Relaxed crystal structures

V2CH2 (P-3m1), relaxed in r2SCAN:
{"group": "P-3m1", "cell": {"a": 2.974, "c": 4.765}, "sites": [["V", "2d", "1/3", "2/3", 0.2284], ["H", "2d", "1/3", "2/3", 0.6088], ["C", "1a", 0, 0, 0]]}

V2Hg2C (P-3m1), relaxed in r2SCAN:
{"group": "P-3m1", "cell": {"a": 3.084, "c": 9.07}, "sites": [["V", "2d", "1/3", "2/3", 0.1064], ["Hg", "2d", "1/3", "2/3", 0.6429], ["C", "1a", 0, 0, 0]]}

V6CrHg2 (I4/mmm), relaxed in r2SCAN:
{"group": "I4/mmm", "cell": {"a": 3.019, "c": 29.988}, "sites": [["Cr", "2a", 0, 0, 0], ["V", "4e", 0, 0, 0.4526], ["V", "4e", 0, 0, 0.0965], ["V", "4e", 0, 0, 0.3555], ["Hg", "4e", 0, 0, 0.2105]]}

V2Ge2C (P63/mmc), relaxed in r2SCAN:
{"group": "P6_3/mmc", "cell": {"a": 3.013, "c": 16.68}, "sites": [["V", "4f", "1/3", "2/3", 0.0643], ["Ge", "4f", "1/3", "2/3", 0.6772], ["C", "2a", 0, 0, 0]]}

V5Cr2Hg2 (I4/mmm), relaxed in r2SCAN:
{"group": "I4/mmm", "cell": {"a": 3.047, "c": 29.601}, "sites": [["V", "2a", 0, 0, 0], ["V", "4e", 0, 0, 0.4515], ["V", "4e", 0, 0, 0.0996], ["Cr", "4e", 0, 0, 0.3544], ["Hg", "4e", 0, 0, 0.2101]]}

V7Hg2 (I4/mmm), relaxed in r2SCAN:
{"group": "I4/mmm", "cell": {"a": 3.06, "c": 29.598}, "sites": [["V", "2a", 0, 0, 0], ["V", "4e", 0, 0, 0.4506], ["V", "4e", 0, 0, 0.098], ["V", "4e", 0, 0, 0.3542], ["Hg", "4e", 0, 0, 0.211]]}

V4HgC2 (P-3m1), relaxed in r2SCAN:
{"group": "P-3m1", "cell": {"a": 2.925, "c": 23.005}, "sites": [["V", "2d", "1/3", "2/3", 0.0483], ["V", "2d", "1/3", "2/3", 0.8539], ["V", "2d", "1/3", "2/3", 0.2435], ["V", "2d", "1/3", "2/3", 0.661], ["Hg", "2d", "1/3", "2/3", 0.4407], ["C", "2c", 0, 0, 0.0973], ["C", "2c", 0, 0, 0.2921]]}

V2CH2 (C2/m), relaxed in r2SCAN:
{"group": "C2/m", "cell": {"a": 4.997, "b": 2.891, "c": 6.902, "beta": 107.52}, "sites": [["V", "4i", 0.4026, 0, 0.1689], ["C", "2a", 0, 0, 0], ["H", "4i", 0.2031, 0, 0.6843]]}

V4C2H (P-3m1), relaxed in r2SCAN:
{"group": "P-3m1", "cell": {"a": 2.901, "c": 18.309}, "sites": [["V", "2d", "1/3", "2/3", 0.0605], ["V", "2d", "1/3", "2/3", 0.8155], ["V", "2d", "1/3", "2/3", 0.306], ["V", "2d", "1/3", "2/3", 0.5715], ["H", "2d", "1/3", "2/3", 0.471], ["C", "2c", 0, 0, 0.1225], ["C", "2c", 0, 0, 0.3654]]}

V4CdC2 (P-3m1), relaxed in r2SCAN:
{"group": "P-3m1", "cell": {"a": 2.907, "c": 23.09}, "sites": [["V", "2d", "1/3", "2/3", 0.0482], ["V", "2d", "1/3", "2/3", 0.8539], ["V", "2d", "1/3", "2/3", 0.2432], ["V", "2d", "1/3", "2/3", 0.6606], ["Cd", "2d", "1/3", "2/3", 0.4425], ["C", "2c", 0, 0, 0.0972], ["C", "2c", 0, 0, 0.2923]]}

V2CdC (P-3m1), relaxed in r2SCAN:
{"group": "P-3m1", "cell": {"a": 2.908, "c": 29.205}, "sites": [["V", "2d", "1/3", "2/3", 0.0381], ["V", "2d", "1/3", "2/3", 0.8845], ["V", "2d", "1/3", "2/3", 0.1922], ["V", "2d", "1/3", "2/3", 0.7318], ["Cd", "2d", "1/3", "2/3", 0.3499], ["Cd", "2d", "1/3", "2/3", 0.5526], ["C", "2c", 0, 0, 0.0768], ["C", "2c", 0, 0, 0.231]]}

V10Cd3C5 (P-3m1), relaxed in r2SCAN:
{"group": "P-3m1", "cell": {"a": 2.902, "c": 30.529}, "sites": [["V", "2d", "1/3", "2/3", 0.0372], ["V", "2d", "1/3", "2/3", 0.8901], ["V", "2d", "1/3", "2/3", 0.1842], ["V", "2d", "1/3", "2/3", 0.7424], ["V", "2d", "1/3", "2/3", 0.3305], ["Cd", "2d", "1/3", "2/3", 0.5916], ["Cd", "1b", 0, 0, 0.5], ["C", "1a", 0, 0, 0], ["C", "2c", 0, 0, 0.1471], ["C", "2c", 0, 0, 0.2947]]}

V14Cd3C7 (P-3m1), relaxed in PBEsol:
{"group": "P-3m1", "cell": {"a": 2.879, "c": 39.143}, "sites": [["V", "2d", "1/3", "2/3", 0.0288], ["V", "2d", "1/3", "2/3", 0.9148], ["V", "2d", "1/3", "2/3", 0.1429], ["V", "2d", "1/3", "2/3", 0.8006], ["V", "2d", "1/3", "2/3", 0.2569], ["V", "2d", "1/3", "2/3", 0.686], ["V", "2d", "1/3", "2/3", 0.3705], ["Cd", "2d", "1/3", "2/3", 0.5693], ["Cd", "1b", 0, 0, 0.5], ["C", "1a", 0, 0, 0], ["C", "2c", 0, 0, 0.1141], ["C", "2c", 0, 0, 0.2282], ["C", "2c", 0, 0, 0.3427]]}

V14Cd3C7 (P-3m1), relaxed in r2SCAN:
{"group": "P-3m1", "cell": {"a": 2.895, "c": 39.525}, "sites": [["V", "2d", "1/3", "2/3", 0.0288], ["V", "2d", "1/3", "2/3", 0.9152], ["V", "2d", "1/3", "2/3", 0.1424], ["V", "2d", "1/3", "2/3", 0.8014], ["V", "2d", "1/3", "2/3", 0.256], ["V", "2d", "1/3", "2/3", 0.6873], ["V", "2d", "1/3", "2/3", 0.3692], ["Cd", "2d", "1/3", "2/3", 0.5706], ["Cd", "1b", 0, 0, 0.5], ["C", "1a", 0, 0, 0], ["C", "2c", 0, 0, 0.1136], ["C", "2c", 0, 0, 0.2274], ["C", "2c", 0, 0, 0.3415]]}

V14Cd3C7 (R3m), relaxed in r2SCAN:
{"group": "R3m", "cell": {"a": 2.898, "c": 118.032}, "sites": [["V", "3a", 0, 0, 0.6763], ["V", "3a", 0, 0, 0.3617], ["V", "3a", 0, 0, 0.7143], ["V", "3a", 0, 0, 0.3998], ["V", "3a", 0, 0, 0.7524], ["V", "3a", 0, 0, 0.438], ["V", "3a", 0, 0, 0.7902], ["V", "3a", 0, 0, 0.3237], ["V", "3a", 0, 0, 0.6383], ["V", "3a", 0, 0, 0.2857], ["V", "3a", 0, 0, 0.6002], ["V", "3a", 0, 0, 0.2476], ["V", "3a", 0, 0, 0.562], ["V", "3a", 0, 0, 0.2098], ["Cd", "3a", 0, 0, 0.4771], ["Cd", "3a", 0, 0, 0.8332], ["Cd", "3a", 0, 0, 0.5229], ["C", "3a", 0, 0, 0], ["C", "3a", 0, 0, 0.038], ["C", "3a", 0, 0, 0.0761], ["C", "3a", 0, 0, 0.1143], ["C", "3a", 0, 0, 0.962], ["C", "3a", 0, 0, 0.9239], ["C", "3a", 0, 0, 0.8857]]}
